Relaxed structures from a DFT study of Cl at the coincidence interface of Mo(110) with O-terminated α-quartz SiO2(0001)

They can include metastable forms and reference structures, such as a clean host or a free molecule. Learned potentials proposed many of the starting structures, and made any amorphous part.

A slab (ClMo101O72Si30, net moment 3.5 μB), relaxed in r2SCAN with the first 35 atoms held:
204
Lattice="-5.4572 7.7176 0 -11.8239 -5.1451 0 0 0 35.64" pbc="T T F"
Si -12.531 -2.792 15.338
Si -7.523 -2.19 15.453
Si -14.877 1.474 15.468
Si -10.098 1.715 15.466
Si -5.642 1.717 15.479
Si -8.305 5.784 15.452
O -11.284 -2.181 16.149
O -13.486 1.748 16.289
O -7.02 1.66 16.337
O -9.639 5.588 16.342
O -8.462 -3.113 16.423
O -1.855 1.932 16.425
O -6.837 -1.115 16.478
O -10.925 0.724 16.47
O -9.459 2.805 16.505
O -16.039 1.476 16.639
O -4.506 1.902 16.625
O -7.241 6.363 16.605
Mo -7.851 2.904 17.947
Mo -13.236 3.101 17.922
Mo -7.103 0.399 17.982
Mo -1.542 0.508 18.017
Mo -12.432 0.595 17.952
Mo -11.426 -2.147 18.101
Mo -5.852 -2.061 18.081
Mo -5.995 5.548 18.121
Mo -8.857 -2.112 18.238
Mo -9.684 0.322 18.194
Mo -16.141 3.01 18.227
Mo -5.123 3.145 18.238
Mo -2.332 3.076 18.17
Mo -10.656 3.222 18.189
Mo -8.697 5.745 18.187
Mo -15.092 0.411 18.263
Mo -4.177 0.569 18.258
O -3.883 0.287 6.49
O -6.858 4.262 6.543
O -13.823 -0.553 6.608
O -9.389 -0.781 6.689
O -11.232 -4.001 6.814
O -12.016 2.922 6.923
O -3.333 3.763 7.003
O -8 1.274 7.317
O -9.921 -3.285 7.418
O -9.957 5.661 7.541
O -5.909 -2.203 7.772
Si -3.974 -0.498 7.882
Si -8.969 0.088 7.991
O -8.259 2.532 7.989
Si -6.903 3.517 7.964
Si -13.982 -1.16 8.093
Si -11.823 3.933 8.133
Si -10.668 -4.451 8.262
O -5.564 2.693 8.345
O -15.46 1.846 8.548
O -2.562 -0.823 8.642
O -13.084 -2.359 8.651
O -10.204 0.739 8.814
O -4.87 0.252 9.014
O -13.183 4.334 8.969
O -8.112 -0.75 9.073
O -10.794 3.3 9.224
O -7.204 4.451 9.262
O -14.233 -0.261 9.403
O -11.474 -4.101 9.623
Si -5.307 1.691 9.577
Si -7.911 5.781 9.809
Si -7.825 -2.08 9.921
Si -15.125 0.991 9.876
Si -10.449 1.889 9.911
Si -12.44 -2.868 10.035
O -9.356 5.407 10.408
O -6.641 1.544 10.454
O -4.192 2.333 10.565
O -4.633 5.592 10.604
O -6.486 -1.938 10.801
O -11.576 -1.733 10.807
O -11.697 1.45 10.845
O -14.293 1.87 10.945
O -9.184 2.037 10.906
O -9.027 -2.303 10.969
O -1.722 1.793 11.103
O -7.073 6.387 11.056
Si -5.056 -2.096 11.481
Si -7.754 1.778 11.565
Si -3.105 2.329 11.739
Si -5.654 6.102 11.741
Si -10.323 -1.904 11.81
Si -12.938 1.744 11.807
O -4.792 -0.74 12.314
O -16.898 2.284 12.415
O -2.978 3.82 12.37
O -7.729 0.448 12.497
O -7.442 3.041 12.531
O -10.474 4.39 12.548
O -12.763 3.137 12.63
O -10.126 -0.535 12.661
O -10.542 -3.061 12.905
O -13.061 0.55 12.896
O -3.478 1.39 12.997
O -5.82 5.045 12.952
Si -13.953 -0.614 13.541
Si -8.799 -0.183 13.512
Si -4.158 0.046 13.539
Si -11.52 3.65 13.52
Si -10.945 -4.451 13.56
Si -6.674 3.887 13.647
O -8.306 -1.534 14.227
O -13.036 -1.719 14.263
O -3.034 -0.809 14.324
O -10.913 2.357 14.258
O -15.162 2.643 14.403
O -5.639 2.99 14.503
O -12.146 -4.182 14.613
O -5.335 0.403 14.608
O -14.884 0.048 14.709
O -8.981 0.842 14.735
O -7.734 4.464 14.744
O -11.863 4.625 14.754
Mo -11.515 1.796 20.226
Mo -8.725 1.765 20.245
Mo -12.399 -3.367 20.34
Mo -9.655 -3.39 20.312
Mo -13.249 -0.811 20.317
Mo -10.595 -0.781 20.33
Mo -7.818 -0.831 20.332
Mo -5.132 -0.786 20.292
Mo -14.178 1.758 20.282
Mo -6.051 1.794 20.288
Mo -3.266 1.77 20.312
Mo -9.641 4.336 20.303
Mo -12.406 4.378 20.338
Mo -6.947 4.357 20.297
Mo -4.183 4.352 20.349
Mo -5.144 6.934 20.294
Mo -2.356 -0.797 20.372
Mo -8.759 -2.07 22.547
Mo -6.01 -2.093 22.537
Mo -15.111 0.494 22.542
Mo -12.375 0.492 22.546
Mo -9.67 0.497 22.516
Mo -6.933 0.482 22.539
Mo -13.286 3.062 22.535
Mo -10.553 3.055 22.524
Mo -7.842 3.055 22.537
Mo -8.757 5.638 22.543
Mo -11.468 -2.102 22.566
Mo -4.208 0.487 22.557
Mo -1.475 0.486 22.554
Mo -5.11 3.047 22.551
Mo -16.017 3.053 22.552
Mo -2.376 3.067 22.561
Mo -6.017 5.619 22.565
Mo -12.388 4.343 24.748
Mo -12.384 -3.37 24.794
Mo -9.649 -3.38 24.785
Mo -13.294 -0.801 24.769
Mo -10.566 -0.802 24.786
Mo -7.84 -0.796 24.763
Mo -5.111 -0.797 24.778
Mo -2.379 -0.792 24.793
Mo -14.206 1.77 24.775
Mo -11.473 1.77 24.759
Mo -8.745 1.773 24.758
Mo -6.021 1.777 24.77
Mo -3.286 1.773 24.782
Mo -9.658 4.345 24.764
Mo -4.193 4.34 24.788
Mo -6.931 4.354 24.759
Mo -5.105 6.923 24.778
Mo -11.486 -2.084 27.034
Mo -8.754 -2.103 27.001
Mo -6.027 -2.075 27.017
Mo -15.11 0.49 26.987
Mo -12.393 0.487 27.005
Mo -9.668 0.476 27.018
Mo -6.928 0.489 27.023
Mo -4.217 0.509 27.034
Mo -1.456 0.487 27.036
Mo -7.831 3.05 27.01
Mo -2.359 3.042 27.042
Mo -16.04 3.074 27.038
Mo -13.283 3.052 27.002
Mo -10.564 3.071 26.995
Mo -5.111 3.086 26.986
Mo -8.737 5.647 27.016
Mo -6.01 5.63 27.006
Mo -9.588 -3.334 29.09
Mo -10.539 -0.768 29.093
Mo -2.393 -0.811 29.084
Mo -13.339 -0.699 29.113
Mo -14.174 1.755 29.133
Mo -11.473 1.805 29.138
Mo -8.81 1.811 29.137
Mo -3.33 1.752 29.087
Mo -12.401 4.331 29.119
Mo -6.928 4.291 29.141
Mo -9.663 4.365 29.139
Mo -4.227 4.363 29.129
Mo -5.074 6.825 29.107
Mo -5.081 -0.877 29.178
Mo -7.846 -0.735 29.155
Mo -6.022 1.805 29.177
Cl -6.365 0.098 31.083

A slab (ClMo101O72Si30, net moment 0.6 μB), relaxed in r2SCAN with the first 35 atoms held:
204
Lattice="-5.4572 7.7176 0 -11.8239 -5.1451 0 0 0 35.64" pbc="T T F"
Si -12.531 -2.792 15.338
Si -7.523 -2.19 15.453
Si -14.877 1.474 15.468
Si -10.098 1.715 15.466
Si -5.642 1.717 15.479
Si -8.305 5.784 15.452
O -11.284 -2.181 16.149
O -13.486 1.748 16.289
O -7.02 1.66 16.337
O -9.639 5.588 16.342
O -8.462 -3.113 16.423
O -1.855 1.932 16.425
O -6.837 -1.115 16.478
O -10.925 0.724 16.47
O -9.459 2.805 16.505
O -16.039 1.476 16.639
O -4.506 1.902 16.625
O -7.241 6.363 16.605
Mo -7.851 2.904 17.947
Mo -13.236 3.101 17.922
Mo -7.103 0.399 17.982
Mo -1.542 0.508 18.017
Mo -12.432 0.595 17.952
Mo -11.426 -2.147 18.101
Mo -5.852 -2.061 18.081
Mo -5.995 5.548 18.121
Mo -8.857 -2.112 18.238
Mo -9.684 0.322 18.194
Mo -16.141 3.01 18.227
Mo -5.123 3.145 18.238
Mo -2.332 3.076 18.17
Mo -10.656 3.222 18.189
Mo -8.697 5.745 18.187
Mo -15.092 0.411 18.263
Mo -4.177 0.569 18.258
Cl -5.23 4.814 6.285
O -6.731 4.037 6.489
O -13.936 -0.688 6.557
O -4.619 0.06 6.584
O -9.088 -2.269 6.734
O -9.397 -0.889 6.688
O -12.634 0.118 7.093
O -8.107 1.225 7.234
O -6.351 -2.543 7.538
O -13.669 3.161 7.506
O -10.158 -2.853 7.558
Si -4.446 -0.716 7.944
O -10.418 5.396 7.938
Si -8.969 0.032 7.992
O -8.276 2.469 7.999
Si -6.886 3.381 7.977
Si -13.444 -0.872 8.086
Si -12.437 3.827 8.252
O -5.566 2.565 8.396
Si -9.604 -4.115 8.513
O -2.927 -1.023 8.501
O -12.776 -2.214 8.638
O -15.483 2.014 8.655
O -10.254 0.631 8.774
O -11.262 3.036 9.002
O -8.092 -0.755 9.104
O -5.125 0.1 9.202
O -7.199 4.437 9.155
O -14.32 -0.291 9.301
O -8.155 -3.379 9.467
O -10.837 -3.688 9.69
Si -5.32 1.619 9.679
Si -7.979 5.726 9.713
Si -15.154 0.984 9.835
Si -10.574 1.817 9.821
Si -12.121 -2.772 10.006
Si -7.91 -1.909 10.199
O -4.061 2.173 10.525
O -9.29 5.237 10.522
O -6.627 1.711 10.619
O -4.628 5.546 10.592
O -9.248 2.165 10.689
O -6.428 -2.014 10.763
O -7.05 6.453 10.833
O -11.583 -1.537 10.947
O -11.67 1.348 10.907
O -14.267 1.788 10.941
O -1.508 1.785 10.95
O -8.979 -1.831 11.358
Si -5.014 -2.118 11.52
Si -7.913 1.866 11.542
Si -2.907 2.251 11.635
Si -5.714 6.08 11.65
Si -12.938 1.691 11.831
Si -10.433 -1.765 12.037
O -4.783 -0.717 12.282
O -2.878 3.746 12.306
O -7.993 0.488 12.397
O -16.968 2.216 12.429
O -7.709 3.044 12.626
O -12.748 3.116 12.6
O -10.491 4.418 12.626
O -5.982 4.978 12.806
O -10.583 -3.117 12.877
O -3.269 1.303 12.907
O -13.079 0.552 12.958
O -10.346 -0.512 13.059
Si -10.99 -4.5 13.549
Si -13.973 -0.644 13.536
Si -4.088 0.059 13.494
Si -11.538 3.621 13.541
Si -8.861 -0.15 13.586
Si -6.765 3.857 13.632
O -8.223 -1.493 14.2
O -10.896 2.316 14.228
O -13.044 -1.725 14.272
O -3.016 -0.855 14.284
O -15.183 2.623 14.383
O -5.688 2.957 14.44
O -12.163 -4.194 14.621
O -5.257 0.442 14.568
O -14.915 0.036 14.696
O -8.909 0.874 14.814
O -7.718 4.449 14.805
O -11.901 4.549 14.799
Mo -11.515 1.796 20.226
Mo -8.725 1.765 20.244
Mo -12.398 -3.367 20.34
Mo -9.656 -3.39 20.313
Mo -13.25 -0.811 20.318
Mo -10.595 -0.781 20.33
Mo -7.818 -0.83 20.333
Mo -5.132 -0.786 20.29
Mo -14.177 1.759 20.282
Mo -6.05 1.795 20.289
Mo -3.265 1.77 20.311
Mo -9.641 4.336 20.302
Mo -12.406 4.378 20.337
Mo -6.946 4.356 20.295
Mo -4.183 4.353 20.349
Mo -5.145 6.934 20.295
Mo -2.355 -0.796 20.37
Mo -8.76 -2.07 22.546
Mo -6.011 -2.094 22.535
Mo -15.112 0.493 22.544
Mo -12.376 0.493 22.548
Mo -9.671 0.498 22.514
Mo -6.934 0.483 22.536
Mo -5.111 3.047 22.549
Mo -13.287 3.061 22.535
Mo -10.553 3.055 22.523
Mo -7.842 3.055 22.535
Mo -8.756 5.638 22.541
Mo -11.47 -2.101 22.568
Mo -4.206 0.488 22.555
Mo -1.474 0.487 22.556
Mo -16.018 3.053 22.554
Mo -2.374 3.068 22.562
Mo -6.017 5.62 22.565
Mo -12.382 -3.369 24.795
Mo -9.651 -3.38 24.784
Mo -13.297 -0.801 24.773
Mo -10.564 -0.802 24.788
Mo -7.84 -0.796 24.756
Mo -5.106 -0.798 24.769
Mo -2.378 -0.791 24.793
Mo -14.205 1.772 24.778
Mo -11.474 1.769 24.76
Mo -8.748 1.774 24.757
Mo -6.02 1.779 24.761
Mo -3.289 1.774 24.785
Mo -12.387 4.343 24.75
Mo -9.657 4.345 24.762
Mo -4.194 4.344 24.787
Mo -6.932 4.353 24.761
Mo -5.104 6.924 24.781
Mo -11.485 -2.086 27.034
Mo -8.74 -2.1 27.013
Mo -6.022 -2.081 26.999
Mo -15.112 0.486 26.991
Mo -12.391 0.491 27.007
Mo -9.667 0.477 27.019
Mo -6.926 0.487 27.004
Mo -4.207 0.503 27.016
Mo -1.46 0.49 27.039
Mo -7.835 3.049 27.009
Mo -2.359 3.046 27.044
Mo -16.042 3.075 27.04
Mo -13.288 3.05 27
Mo -10.57 3.073 27.007
Mo -5.115 3.072 26.998
Mo -8.737 5.642 27.024
Mo -6.011 5.631 27.011
Mo -9.583 -3.339 29.094
Mo -10.545 -0.769 29.086
Mo -7.797 -0.765 29.13
Mo -5.153 -0.833 29.132
Mo -2.403 -0.822 29.086
Mo -13.318 -0.7 29.107
Mo -14.167 1.759 29.134
Mo -11.471 1.818 29.134
Mo -8.75 1.771 29.134
Mo -6.005 1.772 29.139
Mo -3.363 1.75 29.099
Mo -12.399 4.349 29.139
Mo -6.93 4.301 29.138
Mo -9.655 4.351 29.132
Mo -4.233 4.365 29.136
Mo -5.084 6.822 29.106

A slab (Mo101O72Si30, net moment 1.5 μB), relaxed in r2SCAN with the first 35 atoms held:
203
Lattice="-5.4572 7.7176 0 -11.8239 -5.1451 0 0 0 35.64" pbc="T T F"
Si -12.531 -2.792 15.338
Si -7.523 -2.19 15.453
Si -14.877 1.474 15.468
Si -10.098 1.715 15.466
Si -5.642 1.717 15.479
Si -8.305 5.784 15.452
O -11.284 -2.181 16.149
O -13.486 1.748 16.289
O -7.02 1.66 16.337
O -9.639 5.588 16.342
O -8.462 -3.113 16.423
O -1.855 1.932 16.425
O -6.837 -1.115 16.478
O -10.925 0.724 16.47
O -9.459 2.805 16.505
O -16.039 1.476 16.639
O -4.506 1.902 16.625
O -7.241 6.363 16.605
Mo -7.851 2.904 17.947
Mo -13.236 3.101 17.922
Mo -7.103 0.399 17.982
Mo -1.542 0.508 18.017
Mo -12.432 0.595 17.952
Mo -11.426 -2.147 18.101
Mo -5.852 -2.061 18.081
Mo -5.995 5.548 18.121
Mo -8.857 -2.112 18.238
Mo -9.684 0.322 18.194
Mo -16.141 3.01 18.227
Mo -5.123 3.145 18.238
Mo -2.332 3.076 18.17
Mo -10.656 3.222 18.189
Mo -8.697 5.745 18.187
Mo -15.092 0.411 18.263
Mo -4.177 0.569 18.258
O -13.78 -0.648 6.544
O -6.819 4.069 6.487
O -4.582 0.007 6.553
O -9.097 -2.277 6.737
O -9.406 -0.898 6.69
O -12.528 0.151 7.178
O -8.116 1.22 7.25
O -6.351 -2.55 7.545
O -13.67 3.152 7.513
O -10.159 -2.858 7.571
Si -6.903 3.412 7.939
O -10.418 5.386 7.94
Si -4.431 -0.737 7.953
Si -8.976 0.02 7.995
Si -13.395 -0.861 8.099
O -8.266 2.433 8.055
Si -12.436 3.815 8.259
O -5.554 2.62 8.372
Si -9.605 -4.124 8.518
O -2.924 -1.032 8.521
O -12.768 -2.221 8.653
O -15.494 2.008 8.655
O -10.251 0.616 8.794
O -11.255 3.029 9.003
O -8.093 -0.772 9.098
O -5.134 0.139 9.14
O -7.216 4.403 9.194
O -14.333 -0.301 9.278
O -8.15 -3.392 9.476
Si -5.319 1.658 9.642
O -10.829 -3.694 9.706
Si -7.974 5.706 9.73
Si -15.155 0.975 9.828
Si -10.565 1.814 9.828
Si -12.114 -2.781 10.019
Si -7.91 -1.916 10.2
O -4.052 2.173 10.504
O -9.297 5.241 10.532
O -6.615 1.709 10.601
O -4.625 5.541 10.596
O -9.243 2.167 10.699
O -6.426 -2.01 10.76
O -7.05 6.446 10.847
O -11.662 1.35 10.916
O -14.259 1.775 10.929
O -11.581 -1.54 10.958
O -1.504 1.778 10.96
O -8.974 -1.831 11.363
Si -5.021 -2.122 11.529
Si -7.895 1.872 11.531
Si -2.91 2.248 11.627
Si -5.707 6.082 11.656
Si -12.937 1.686 11.83
Si -10.426 -1.76 12.043
O -4.794 -0.723 12.292
O -2.881 3.743 12.303
O -7.975 0.499 12.397
O -16.957 2.226 12.422
O -12.758 3.111 12.603
O -7.685 3.054 12.611
O -10.5 4.411 12.63
O -5.965 4.992 12.826
O -10.577 -3.106 12.894
O -3.281 1.303 12.899
O -13.081 0.547 12.957
O -10.334 -0.501 13.057
Si -13.977 -0.647 13.534
Si -4.092 0.059 13.495
Si -11.547 3.614 13.544
Si -10.987 -4.496 13.551
Si -8.849 -0.14 13.582
Si -6.756 3.863 13.633
O -8.214 -1.485 14.2
O -10.904 2.311 14.232
O -13.047 -1.726 14.273
O -3.017 -0.851 14.288
O -15.182 2.625 14.386
O -5.685 2.96 14.446
O -12.163 -4.196 14.621
O -5.259 0.441 14.571
O -14.915 0.036 14.696
O -8.905 0.881 14.812
O -7.72 4.45 14.802
O -11.905 4.543 14.803
Mo -11.515 1.796 20.226
Mo -8.725 1.766 20.244
Mo -12.398 -3.366 20.34
Mo -9.655 -3.39 20.313
Mo -13.249 -0.811 20.318
Mo -10.595 -0.78 20.33
Mo -7.818 -0.83 20.333
Mo -5.131 -0.785 20.29
Mo -14.177 1.76 20.282
Mo -6.05 1.796 20.289
Mo -3.264 1.771 20.311
Mo -9.641 4.336 20.303
Mo -12.406 4.379 20.337
Mo -6.946 4.357 20.296
Mo -4.182 4.354 20.349
Mo -5.144 6.935 20.295
Mo -2.355 -0.796 20.37
Mo -8.76 -2.07 22.546
Mo -6.011 -2.093 22.535
Mo -15.112 0.493 22.544
Mo -12.375 0.493 22.548
Mo -9.67 0.499 22.514
Mo -6.933 0.483 22.536
Mo -5.11 3.048 22.549
Mo -13.286 3.061 22.535
Mo -10.553 3.056 22.523
Mo -7.841 3.056 22.535
Mo -8.755 5.638 22.541
Mo -11.469 -2.1 22.568
Mo -4.206 0.489 22.555
Mo -1.473 0.488 22.556
Mo -16.017 3.054 22.554
Mo -2.374 3.069 22.562
Mo -6.016 5.621 22.565
Mo -12.382 -3.369 24.795
Mo -9.651 -3.379 24.784
Mo -13.297 -0.8 24.773
Mo -10.563 -0.802 24.788
Mo -7.84 -0.795 24.756
Mo -5.105 -0.798 24.769
Mo -2.377 -0.791 24.793
Mo -14.205 1.772 24.778
Mo -11.473 1.769 24.76
Mo -8.747 1.775 24.757
Mo -6.02 1.78 24.761
Mo -3.289 1.775 24.785
Mo -12.386 4.344 24.75
Mo -9.656 4.346 24.762
Mo -4.194 4.345 24.788
Mo -6.931 4.354 24.761
Mo -5.104 6.924 24.781
Mo -11.485 -2.085 27.034
Mo -8.739 -2.099 27.014
Mo -6.021 -2.08 26.999
Mo -15.112 0.487 26.991
Mo -12.391 0.492 27.007
Mo -9.667 0.478 27.019
Mo -6.926 0.488 27.004
Mo -4.206 0.504 27.016
Mo -1.46 0.49 27.039
Mo -7.835 3.05 27.009
Mo -2.358 3.047 27.044
Mo -16.041 3.075 27.04
Mo -13.287 3.051 27
Mo -10.57 3.073 27.007
Mo -5.114 3.072 26.998
Mo -8.736 5.643 27.024
Mo -6.011 5.631 27.011
Mo -9.582 -3.339 29.094
Mo -10.545 -0.768 29.086
Mo -7.796 -0.764 29.13
Mo -5.153 -0.832 29.133
Mo -2.402 -0.821 29.086
Mo -13.318 -0.699 29.107
Mo -14.166 1.76 29.134
Mo -11.471 1.818 29.134
Mo -8.749 1.772 29.134
Mo -6.004 1.772 29.139
Mo -3.362 1.751 29.099
Mo -12.398 4.35 29.139
Mo -6.929 4.302 29.138
Mo -9.655 4.352 29.132
Mo -4.232 4.365 29.136
Mo -5.083 6.822 29.106

A slab (ClMo100O72Si30, net moment 3.5 μB), relaxed in r2SCAN with the first 35 atoms held:
203
Lattice="-5.4572 7.7176 0 -11.8239 -5.1451 0 0 0 35.64" pbc="T T F"
Si -12.531 -2.792 15.338
Si -7.523 -2.19 15.453
Si -14.877 1.474 15.468
Si -10.098 1.715 15.466
Si -5.642 1.717 15.479
Si -8.305 5.784 15.452
O -11.284 -2.181 16.149
O -13.486 1.748 16.289
O -7.02 1.66 16.337
O -9.639 5.588 16.342
O -8.462 -3.113 16.423
O -1.855 1.932 16.425
O -6.837 -1.115 16.478
O -10.925 0.724 16.47
O -9.459 2.805 16.505
O -16.039 1.476 16.639
O -4.506 1.902 16.625
O -7.241 6.363 16.605
Mo -7.851 2.904 17.947
Mo -13.236 3.101 17.922
Mo -7.103 0.399 17.982
Mo -1.542 0.508 18.017
Mo -12.432 0.595 17.952
Mo -11.426 -2.147 18.101
Mo -5.852 -2.061 18.081
Mo -5.995 5.548 18.121
Mo -8.857 -2.112 18.238
Mo -9.684 0.322 18.194
Mo -16.141 3.01 18.227
Mo -5.123 3.145 18.238
Mo -2.332 3.076 18.17
Mo -10.656 3.222 18.189
Mo -8.697 5.745 18.187
Mo -15.092 0.411 18.263
Mo -4.177 0.569 18.258
O -3.875 0.291 6.493
O -6.861 4.263 6.545
O -13.825 -0.545 6.608
O -9.394 -0.782 6.691
O -11.234 -4.002 6.813
O -12.009 2.928 6.918
O -3.333 3.766 7.001
O -8.008 1.278 7.312
O -9.923 -3.285 7.416
O -9.953 5.665 7.54
O -5.905 -2.2 7.773
Si -3.969 -0.494 7.884
Si -8.971 0.089 7.99
O -8.262 2.533 7.992
Si -6.906 3.517 7.965
Si -13.983 -1.156 8.092
Si -11.819 3.936 8.132
Si -10.671 -4.45 8.261
O -5.566 2.693 8.345
O -13.08 -2.352 8.648
O -2.559 -0.822 8.646
O -15.463 1.848 8.55
O -10.203 0.738 8.819
O -4.867 0.255 9.016
O -13.181 4.337 8.966
O -8.107 -0.748 9.069
O -10.795 3.3 9.224
O -7.206 4.451 9.264
O -14.238 -0.261 9.404
O -11.476 -4.097 9.622
Si -5.31 1.692 9.577
Si -7.912 5.781 9.812
Si -7.826 -2.079 9.919
Si -15.128 0.992 9.877
Si -10.449 1.89 9.914
Si -12.442 -2.865 10.034
O -6.647 1.54 10.449
O -9.36 5.408 10.408
O -4.202 2.338 10.571
O -4.635 5.593 10.607
O -6.49 -1.938 10.804
O -11.582 -1.733 10.814
O -11.698 1.451 10.846
O -14.294 1.871 10.946
O -9.187 2.041 10.911
O -9.032 -2.3 10.961
O -1.73 1.794 11.095
O -7.076 6.384 11.061
Si -5.058 -2.095 11.481
Si -7.754 1.782 11.565
Si -3.108 2.33 11.739
Si -5.655 6.104 11.743
Si -10.324 -1.903 11.81
Si -12.939 1.745 11.808
O -4.793 -0.737 12.313
O -16.901 2.29 12.412
O -2.978 3.82 12.37
O -7.727 0.453 12.5
O -7.435 3.046 12.525
O -10.474 4.393 12.549
O -12.763 3.138 12.631
O -10.124 -0.534 12.66
O -10.537 -3.059 12.907
O -13.062 0.552 12.898
O -3.476 1.39 12.998
O -5.818 5.052 12.96
Si -13.953 -0.614 13.542
Si -8.798 -0.182 13.512
Si -4.158 0.047 13.539
Si -11.52 3.651 13.521
Si -10.944 -4.449 13.559
Si -6.672 3.889 13.648
O -8.302 -1.534 14.225
O -13.036 -1.719 14.263
O -3.034 -0.809 14.323
O -10.911 2.356 14.256
O -15.162 2.641 14.401
O -5.639 2.99 14.503
O -12.145 -4.182 14.613
O -5.335 0.403 14.608
O -14.884 0.047 14.71
O -8.981 0.841 14.737
O -7.734 4.463 14.744
O -11.863 4.623 14.757
Mo -11.517 1.795 20.226
Mo -8.725 1.766 20.246
Mo -12.399 -3.367 20.341
Mo -9.659 -3.391 20.312
Mo -13.251 -0.811 20.317
Mo -10.594 -0.781 20.33
Mo -7.818 -0.83 20.33
Mo -5.131 -0.785 20.29
Mo -14.177 1.761 20.281
Mo -6.048 1.795 20.289
Mo -3.265 1.77 20.312
Mo -9.639 4.335 20.299
Mo -12.404 4.381 20.338
Mo -6.947 4.357 20.298
Mo -5.144 6.931 20.297
Mo -2.356 -0.795 20.372
Mo -4.182 4.354 20.351
Mo -8.761 -2.069 22.543
Mo -6.012 -2.1 22.526
Mo -15.111 0.487 22.549
Mo -12.375 0.495 22.542
Mo -9.67 0.496 22.51
Mo -6.929 0.479 22.537
Mo -5.111 3.046 22.549
Mo -13.292 3.056 22.531
Mo -10.552 3.055 22.525
Mo -7.839 3.052 22.533
Mo -8.759 5.64 22.545
Mo -11.477 -2.097 22.569
Mo -4.205 0.491 22.562
Mo -1.475 0.488 22.557
Mo -16.018 3.054 22.554
Mo -2.376 3.066 22.571
Mo -6.016 5.619 22.566
Mo -7.841 -0.792 24.746
Mo -11.474 1.766 24.747
Mo -9.649 4.343 24.749
Mo -12.376 4.353 24.745
Mo -12.379 -3.374 24.801
Mo -9.659 -3.378 24.776
Mo -13.301 -0.812 24.791
Mo -10.57 -0.8 24.784
Mo -5.101 -0.786 24.783
Mo -2.372 -0.793 24.789
Mo -14.202 1.771 24.777
Mo -8.744 1.775 24.751
Mo -6.018 1.785 24.766
Mo -3.289 1.782 24.802
Mo -4.199 4.346 24.789
Mo -6.926 4.352 24.769
Mo -5.108 6.927 24.782
Mo -11.497 -2.1 27.039
Mo -8.748 -2.095 26.997
Mo -6.036 -2.105 26.958
Mo -15.123 0.485 26.989
Mo -12.397 0.494 27.017
Mo -9.655 0.478 27.012
Mo -6.915 0.491 27.011
Mo -4.206 0.482 26.989
Mo -1.5 0.484 27.046
Mo -16.04 3.071 27.034
Mo -13.295 3.054 26.987
Mo -10.558 3.064 27.006
Mo -7.822 3.053 26.997
Mo -5.093 3.05 27.038
Mo -2.366 3.063 27.037
Mo -8.74 5.641 27.029
Mo -6.021 5.633 26.999
Mo -9.582 -3.342 29.096
Mo -5.186 -0.851 29.127
Mo -7.814 -0.784 29.105
Mo -2.407 -0.838 29.101
Mo -10.51 -0.75 29.084
Mo -13.283 -0.646 29.076
Mo -14.154 1.799 29.138
Mo -11.482 1.833 29.127
Mo -8.684 1.778 29.132
Mo -6.004 1.78 29.139
Mo -9.622 4.309 29.11
Mo -12.395 4.371 29.112
Mo -6.948 4.351 29.139
Mo -4.274 4.465 29.136
Mo -5.051 6.825 29.112
Cl -3.994 0.679 30.649
